Relaxed structures: amorphous Fe72B16Si12

A learned potential made each cell by melting and quenching, and DFT then relaxed it at 0 K.

A cell of the glass, with its volume free (16 B, 72 Fe and 12 Si atoms), relaxed in r2SCAN:
100
Lattice="10.2514 0 0 0 10.2514 0 0 0 10.2514" pbc="T T T"
Fe 9.93 7.616 0.029
Fe 9.709 4.869 0.054
B 8.278 6.3 0.345
Fe 1.669 5.4 0.39
Fe 8.469 9.972 0.353
B 10.183 0.976 0.505
B 3.97 7.862 0.633
Fe 8.805 2.619 0.673
Fe 4.014 5.695 0.72
B 6.798 3.122 0.839
Fe 1.892 7.964 1.306
Fe 5.781 8.925 1.313
Fe 1.815 0.441 1.37
Fe 6.589 1.07 1.357
Fe 6.205 6.434 1.378
Fe 4.233 0.991 1.487
Fe 2.953 3.327 1.517
B 3.554 9.318 1.613
Fe 8.01 4.695 1.814
Fe 8.108 7.872 1.755
Fe 5.298 3.843 2.072
Si 10.139 9.085 2.121
Fe 0.635 3.832 2.198
Fe 10.064 6.383 2.274
Fe 9.875 1.255 2.443
Si 2.331 5.813 2.55
Fe 3.951 7.642 2.62
B 9.062 3.081 2.754
Fe 7.04 2.676 3.088
Fe 7.875 10.021 3.115
Si 1.982 1.798 3.192
B 8.108 6.344 3.226
Fe 4.517 5.609 3.497
Fe 6.411 7.584 3.518
Si 5.45 9.856 3.484
Fe 2.951 9.86 3.573
Fe 4.453 1.776 3.702
Fe 6.624 5.112 3.901
Fe 1.363 7.87 3.859
Fe 3.025 3.746 3.982
Fe 8.942 4.573 4.062
Fe 9.066 8.009 4.157
B 5.242 3.622 4.275
Si 0.895 5.042 4.303
Fe 0.577 10.236 4.312
Si 8.692 1.823 4.444
Fe 0.498 2.742 4.731
Fe 4.294 8.095 4.805
Fe 2.777 6.299 4.944
Fe 6.619 1.027 5.048
B 5.803 6.575 5.297
Fe 2.408 1.39 5.502
Fe 7.958 6.305 5.495
Fe 8.702 9.987 5.559
Fe 7.086 3.558 5.678
B 0.127 8.595 5.711
Fe 6.572 8.612 5.673
Fe 4.486 0.071 5.751
Fe 0.253 6.522 5.942
Fe 4.63 2.482 6.026
Fe 4.594 4.927 5.996
Fe 2.262 8.826 6.077
Fe 2.045 4.132 6.168
Fe 9.598 4.219 6.349
Fe 8.573 1.963 6.796
Fe 4.498 7.207 6.916
B 6.448 1.774 7.013
Fe 8.599 8.083 7.003
Fe 0.342 10.182 7.144
Si 2.313 6.283 7.177
Si 0.789 2.344 7.261
Fe 6.602 6.151 7.474
B 6.4 8.235 7.736
Fe 7.498 10.177 7.727
Fe 2.62 0.756 7.761
Fe 5.959 3.695 7.806
Si 4.308 9.245 7.799
Fe 3.24 3.103 7.882
Fe 0.544 7.887 7.867
Fe 8.984 5.966 8.226
B 2.125 9.132 8.209
Fe 4.941 1.244 8.373
Fe 1.163 4.511 8.4
Fe 4.152 5.28 8.526
Si 8.77 3.547 8.562
B 9.24 9.161 8.736
Fe 9.479 1.158 8.858
B 0.663 6.309 9.111
Fe 7.042 1.95 9.276
Fe 2.577 7.361 9.26
Fe 5.184 7.385 9.331
Fe 7.554 7.87 9.455
Si 6.106 9.892 9.588
Fe 0.859 9.666 9.709
B 2.874 3.98 9.76
Fe 6.927 4.852 9.79
Si 3.066 1.729 9.871
Fe 3.507 9.629 9.877
Fe 0.918 2.715 10.038
Fe 4.938 3.24 9.981

A cell of the glass, with its volume free (16 B, 72 Fe and 12 Si atoms), relaxed in r2SCAN:
100
Lattice="10.2783 0 0 0 10.2783 0 0 0 10.2783" pbc="T T T"
Fe 4.851 2.124 0.01
Fe 9.371 7.477 0.226
Fe 2.343 3.944 0.397
B 5.836 0.404 0.529
Fe 5.536 8.599 0.499
Si 8.112 5.568 0.947
Si 3.302 8.098 1.113
Fe 9.589 1.039 1.257
Fe 2.263 1.685 1.324
Fe 4.515 4.136 1.549
Fe 0.197 4.889 1.522
Fe 8.558 3.24 1.717
Fe 0.971 7.419 1.668
Fe 7.252 7.614 1.845
Fe 1.702 9.664 1.795
Fe 2.639 5.826 1.937
Si 9.332 9.079 1.891
Fe 6.249 2.215 1.979
Fe 7.126 10.211 2.024
Fe 4.354 0.04 2.243
Fe 4.912 6.716 2.264
Fe 6.554 5.007 2.64
Si 2.058 3.637 2.7
Fe 9.213 6.664 2.828
Fe 1.07 1.282 3.385
Fe 3.826 2.091 3.396
Si 5.759 8.685 3.409
Fe 8.803 1.062 3.529
B 5.517 3.415 3.586
B 2.581 10.141 3.606
Si 9.86 3.793 3.707
Fe 2.712 7.935 3.673
Fe 0.967 5.856 3.81
Fe 0.408 8.783 3.81
Fe 3.912 4.714 3.949
Fe 8.103 8.994 3.95
Fe 6.18 0.731 4.054
Fe 7.555 3.129 4.05
Fe 7.185 6.835 4.358
Fe 4.825 6.912 4.737
Fe 1.545 3.04 4.838
B 9.242 7.469 4.776
Fe 4.225 9.918 4.93
Fe 6.093 4.778 5.275
Fe 9.001 5.424 5.346
Si 2.731 6.149 5.428
Fe 5.361 2.439 5.472
Fe 1.682 9.95 5.532
Si 10.14 1.45 5.565
Si 3.123 1.607 5.669
Fe 7.727 1.208 5.777
Fe 0.72 7.417 5.872
Fe 6.364 8.922 5.852
Fe 9.367 9.487 5.9
Fe 0.905 4.819 6.125
Fe 3.32 4.048 6.317
B 6.307 6.736 6.298
Fe 3.368 8.204 6.329
Si 8.014 3.531 6.362
B 5.786 0.621 6.584
Fe 8.323 7.38 6.687
B 5.206 3.852 7.037
B 4.796 9.467 7.105
Fe 1.372 2.284 7.176
Fe 4.453 5.997 7.382
B 10.083 6.126 7.381
B 1.686 8.712 7.389
Fe 2.949 0.036 7.732
Fe 9.036 1.875 7.738
Fe 4.185 2.081 7.679
Fe 6.645 5.102 7.684
Fe 2.066 6.643 7.719
Fe 0.425 0.074 7.784
Fe 7.917 9.948 7.815
Fe 6.493 2.319 7.874
Fe 9.907 4.168 7.958
Fe 6.265 7.818 8.144
Fe 10.127 8.031 8.182
Fe 2.097 4.244 8.381
B 7.979 3.65 8.551
B 8.217 8.038 8.738
Fe 5.637 0.079 8.753
Fe 4.03 8.171 8.769
Fe 8.457 5.92 8.881
Fe 4.515 4.12 9.031
B 9.282 0.537 9.33
Si 2.575 2.019 9.284
Fe 0.8 6.099 9.643
Fe 1.734 8.384 9.57
Fe 0.214 2.299 9.72
B 0.462 4.21 9.844
B 8.998 3.88 9.949
Fe 3.314 6.142 9.908
Fe 7.598 1.644 10.017
B 7.276 7.447 10.049
Si 1.04 0.187 10.052
Fe 5.728 6.098 10.132
Fe 6.725 3.891 10.226
Fe 7.798 9.499 10.157
Fe 3.588 10.255 10.188

A cell of the glass, with its volume free (16 B, 72 Fe and 12 Si atoms), relaxed in r2SCAN:
100
Lattice="10.2415 0 0 0 10.2415 0 0 0 10.2415" pbc="T T T"
Fe 3.599 0.703 0.103
Fe 2.828 4.422 0.121
B 8.918 3.663 0.164
Fe 7.358 2.323 0.303
B 4.806 5.264 0.304
Fe 5.582 7.173 0.312
Fe 9.553 1.492 0.719
Fe 6.861 4.867 0.845
B 6.047 9.135 0.909
Fe 1.462 0.12 1.148
Fe 9.231 5.671 1.138
Si 0.703 3.865 1.232
Fe 1.267 6.2 1.317
Fe 9.841 8.517 1.379
Si 3.961 8.825 1.418
Fe 7.715 0.04 1.484
Si 3.084 2.35 1.652
Fe 7.573 7.567 1.701
Fe 5.267 0.879 1.824
Fe 3.512 6.445 1.766
Fe 4.728 4.158 2.069
B 9.765 0.19 2.229
Fe 8.818 3.43 2.167
Fe 1.785 8.327 2.539
Fe 0.793 2 2.62
Si 6.733 2.695 2.573
Fe 5.642 6.339 2.63
Fe 3.137 0.271 2.92
Fe 2.502 4.243 2.934
Si 7.88 5.517 3.086
Fe 5.867 9.007 3.09
B 6.619 0.623 3.463
Fe 9.751 7.098 3.47
Fe 8.508 9.154 3.521
Fe 4.697 2.355 3.601
Fe 0.098 4.706 3.588
Fe 8.649 1.301 3.657
Fe 1.977 6.355 3.869
Fe 0.693 10.173 3.878
Fe 3.776 8.256 4.142
Fe 2.484 2.122 4.403
Fe 6.022 4.449 4.412
Fe 8.312 3.545 4.486
Fe 4.166 5.905 4.547
Fe 6.732 7.317 4.606
B 3.867 3.877 4.688
Fe 4.717 0.39 4.938
Si 0.246 2.575 4.894
B 2.532 10.156 4.9
Si 6.661 1.952 5.15
Fe 1.417 8.341 5.132
B 9.243 10.232 5.281
Fe 8.322 5.767 5.392
Fe 7.182 9.911 5.352
B 5.399 8.754 5.477
Fe 2.004 4.29 5.569
Si 0.407 6.17 5.588
Fe 9.287 8.213 5.826
Fe 4.688 2.583 6.157
B 6.245 5.805 6.212
Fe 8.774 1.81 6.256
Fe 0.712 0.213 6.451
Si 2.825 1.299 6.533
Fe 2.563 6.732 6.5
Fe 6.853 3.837 6.569
Fe 3.446 9.252 6.553
Fe 9.602 4.133 6.68
Fe 4.252 4.801 6.719
Fe 4.832 7.289 6.859
Fe 7.328 7.546 7.078
Fe 1.041 2.59 7.303
B 7.766 5.493 7.372
Fe 5.979 9.51 7.399
Fe 8.627 9.987 7.444
Fe 9.643 6.275 7.645
Fe 0.928 8.243 7.698
Fe 6.866 1.664 7.861
Si 1.923 4.902 7.939
B 5.419 3.36 7.972
Si 4.519 0.951 8.135
B 9.039 8.135 8.18
B 2.914 8.15 8.158
Fe 3.262 2.962 8.359
Fe 2.142 0.143 8.521
Fe 5.847 5.444 8.511
Fe 9.335 2.126 8.643
B 5.946 7.589 8.615
Fe 7.701 3.909 8.741
Fe 3.607 6.405 9.118
Fe 4.475 8.956 9.201
Fe 0.104 4.651 9.305
Fe 7.901 6.461 9.377
Fe 10.081 9.812 9.399
B 8.139 0.6 9.508
Fe 7.434 8.82 9.533
Si 0.065 7.143 9.715
Fe 6.058 0.54 9.796
Fe 1.392 2.137 9.837
Fe 5.138 3.118 9.99
Fe 2.117 8.312 10.135

A cell of the glass, with its volume free (16 B, 72 Fe and 12 Si atoms), relaxed in r2SCAN:
100
Lattice="10.2552 0 0 0 10.2552 0 0 0 10.2552" pbc="T T T"
Fe 3.211 0.949 0.011
Fe 5.631 9.297 0.004
Fe 8.002 2.283 0.086
Fe 3.41 8.609 0.12
Si 1.198 9.73 0.347
Fe 3.943 3.594 0.368
Fe 1.652 2.894 0.485
B 9.998 2.124 0.693
Fe 2.928 5.849 0.654
Fe 9.412 7.854 0.929
Fe 9.248 0.182 1.113
Fe 6.657 6.324 1.192
B 7.109 0.616 1.253
B 4.853 5.422 1.303
Fe 9.866 3.97 1.641
Si 7.543 4.099 1.752
Fe 7.291 8.727 1.779
Fe 4.75 7.629 2.017
Si 2.396 7.743 2.034
Fe 5.168 0.051 2.057
Fe 0.653 6.186 2.192
Fe 2.796 10.1 2.186
Si 3.455 2.134 2.256
Fe 6.018 2.446 2.347
B 4.047 4.267 2.29
Fe 0.916 1.626 2.46
Fe 8.632 2.052 2.529
Fe 0.507 9.088 2.504
Fe 1.938 4.05 2.645
Fe 8.335 6.082 2.763
B 6.517 7.129 3.067
B 9.618 0.347 3.228
Fe 5.791 5.074 3.289
B 9.597 7.576 3.282
Fe 3.389 6.038 3.425
B 5.854 8.932 3.474
Fe 7.446 0.216 3.553
Si 0.018 3.53 4.024
Fe 7.891 3.802 4.047
Fe 4.731 1.15 4.071
Fe 3.604 8.831 4.096
Fe 1.31 7.474 4.165
Fe 7.776 8.141 4.216
Si 1.499 0.045 4.299
Fe 4.035 3.631 4.261
B 5.96 2.964 4.373
Fe 9.722 5.838 4.682
Fe 5.289 7.315 4.682
Fe 9.707 9.232 4.748
Fe 9.565 1.527 4.941
Fe 2.12 2.309 4.91
Fe 1.66 4.839 5.047
B 4.72 5.397 5.208
Fe 7.197 5.843 5.24
Fe 7.214 1.783 5.485
Fe 5.856 9.892 5.557
Fe 3.047 6.567 5.802
Fe 3.186 0.251 5.926
B 1.001 6.665 6.017
Fe 6.004 4.046 6.235
Fe 1.661 8.657 6.173
Si 4.736 1.979 6.259
Fe 8.888 4.16 6.261
Si 6.966 7.878 6.285
Fe 9.425 7.498 6.404
Fe 0.723 0.571 6.644
Fe 4.15 8.51 6.604
Fe 8.289 9.919 6.59
Fe 3.416 4.166 6.653
Fe 0.806 3.032 6.881
Fe 5.132 6.385 7.047
Si 8.995 1.758 7.529
Fe 0.82 5.408 7.537
B 0.943 7.514 7.746
Fe 6.625 1.327 7.803
Fe 2.681 1.794 7.763
Fe 7.362 6.078 7.84
B 8.238 8.279 7.976
Fe 6.23 8.767 8.122
Fe 4.517 0.215 8.186
B 5.7 4.822 8.212
B 9.054 5.002 8.154
Fe 7.467 3.59 8.269
Fe 2.91 6.689 8.32
Fe 2.278 9.429 8.344
Fe 4.727 2.978 8.427
Fe 10.064 9.241 8.515
B 4.318 8.264 8.611
Si 2.397 4.088 8.807
Fe 9.507 6.855 8.808
Fe 9.97 3.448 9.08
Fe 0.565 1.238 9.189
Fe 7.871 10.103 9.434
Fe 5.076 6.503 9.641
Si 7.456 7.624 9.801
Fe 1.247 7.479 9.911
Fe 6.148 4.238 10.142
Fe 5.645 1.609 10.238
Fe 8.458 5.249 10.207
Si 0.652 5.278 10.245
